Relaxed structures: I-43d Y2C3(100) on Fm-3m BaO(100)

2 cells of Y2C3(100) on 9 of BaO(100), with [01-1] along [011]; the film is strained by +0.7% and +0.7% in the plane and +0.1% along its normal. The learned potential PET-MAD placed the film on the substrate, for up to three pairs of terminations. DFT then relaxed up to 6 Å on each side of the interface, with the rest of the substrate held and the rest of the film rigid, and the same atoms of each slab alone.

The strained slab of I-43d Y2C3(100) alone (72 C and 48 Y atoms), relaxed in r2SCAN+rVV10:
120
Lattice="11.702 0 0 0 11.702 0 0 0 25.6" pbc="T T F"
C 7.357 3.335 6.816
C 4.441 5.189 6.821
C 1.507 9.186 6.816
C 10.292 11.04 6.821
C 8.445 3.895 7.15
C 2.593 9.745 7.15
C 2.999 1.318 7.161
C 3.353 4.63 7.155
C 8.85 7.168 7.161
C 9.205 10.481 7.155
Y 5.018 2.752 7.334
Y 6.78 5.772 7.338
Y 10.87 8.602 7.334
Y 0.929 11.623 7.338
C 2.951 1.334 8.463
Y 1.616 3.481 8.549
C 8.803 7.185 8.463
Y 7.467 9.332 8.549
Y 10.176 5.051 8.552
Y 4.325 10.902 8.552
C 10.891 2.732 8.781
C 0.89 5.802 8.796
C 5.04 8.583 8.781
C 6.741 11.653 8.796
C 6.141 1.09 9.016
C 11.51 1.603 9.011
C 0.29 6.941 9.016
C 5.659 7.454 9.011
C 5.926 4.289 9.327
C 0.075 10.14 9.327
Y 7.891 2.842 9.396
Y 3.926 5.697 9.401
Y 2.04 8.693 9.396
Y 9.777 11.548 9.401
Y 1.499 0.489 10.571
Y 4.454 2.199 10.589
Y 7.35 6.34 10.571
Y 10.305 8.05 10.589
C 5.925 4.254 10.67
C 0.074 10.105 10.67
C 2.713 4.034 10.85
C 8.564 9.884 10.849
C 9.116 4.505 10.887
C 3.265 10.356 10.887
C 1.844 3.006 10.95
C 9.899 5.593 10.972
C 7.695 8.857 10.95
C 4.048 11.444 10.972
C 8.833 1.338 11.303
C 2.982 7.189 11.303
Y 10.848 2.78 11.39
Y 0.965 5.747 11.409
Y 4.997 8.631 11.39
Y 6.816 11.598 11.409
Y 7.422 3.388 12.598
Y 4.378 5.157 12.608
Y 1.571 9.239 12.598
Y 10.229 11.008 12.608
C 8.805 1.334 12.673
C 2.954 7.185 12.673
C 0.292 1.061 12.914
C 5.641 1.65 12.908
C 6.143 6.912 12.914
C 11.492 7.501 12.908
C 1.327 0.24 13.057
C 4.59 2.454 13.055
C 7.178 6.091 13.057
C 10.441 8.305 13.055
Y 2.095 2.811 13.368
C 0.098 4.315 13.396
Y 9.706 5.741 13.443
Y 7.946 8.662 13.368
C 5.949 10.166 13.396
Y 3.855 11.592 13.443
Y 7.366 0.437 14.643
Y 1.515 6.288 14.643
Y 10.267 2.211 14.668
C 0.024 4.271 14.747
Y 4.416 8.062 14.668
C 5.875 10.122 14.747
C 7.48 3.15 15.043
C 4.254 5.464 15.044
C 1.629 9.001 15.043
C 10.105 11.315 15.044
C 8.574 3.961 15.16
C 3.223 4.572 15.165
C 2.723 9.812 15.16
C 9.074 10.423 15.165
Y 5.031 2.865 15.326
Y 10.882 8.716 15.326
Y 6.803 5.684 15.508
Y 0.952 11.535 15.508
C 3.172 1.352 15.906
C 9.023 7.203 15.906
Y 1.639 3.316 16.532
Y 7.49 9.167 16.532
Y 10.261 5.03 16.619
Y 4.41 10.881 16.619
C 2.622 0.944 17.102
C 8.473 6.795 17.102
C 7.211 0.296 17.279
C 6.068 0.97 17.293
C 11.335 1.898 17.313
C 10.1 2.38 17.338
C 1.36 6.147 17.279
C 0.217 6.821 17.293
C 5.484 7.749 17.313
C 4.249 8.23 17.338
Y 7.786 2.796 17.387
Y 3.754 5.752 17.374
Y 1.935 8.647 17.387
Y 9.605 11.603 17.374
C 5.945 4.455 17.532
C 0.093 10.306 17.532
Y 4.369 2.197 18.42
Y 10.22 8.048 18.42
Y 1.101 0.578 18.715
Y 6.952 6.429 18.715
C 5.604 4.251 18.791
C 11.455 10.102 18.791
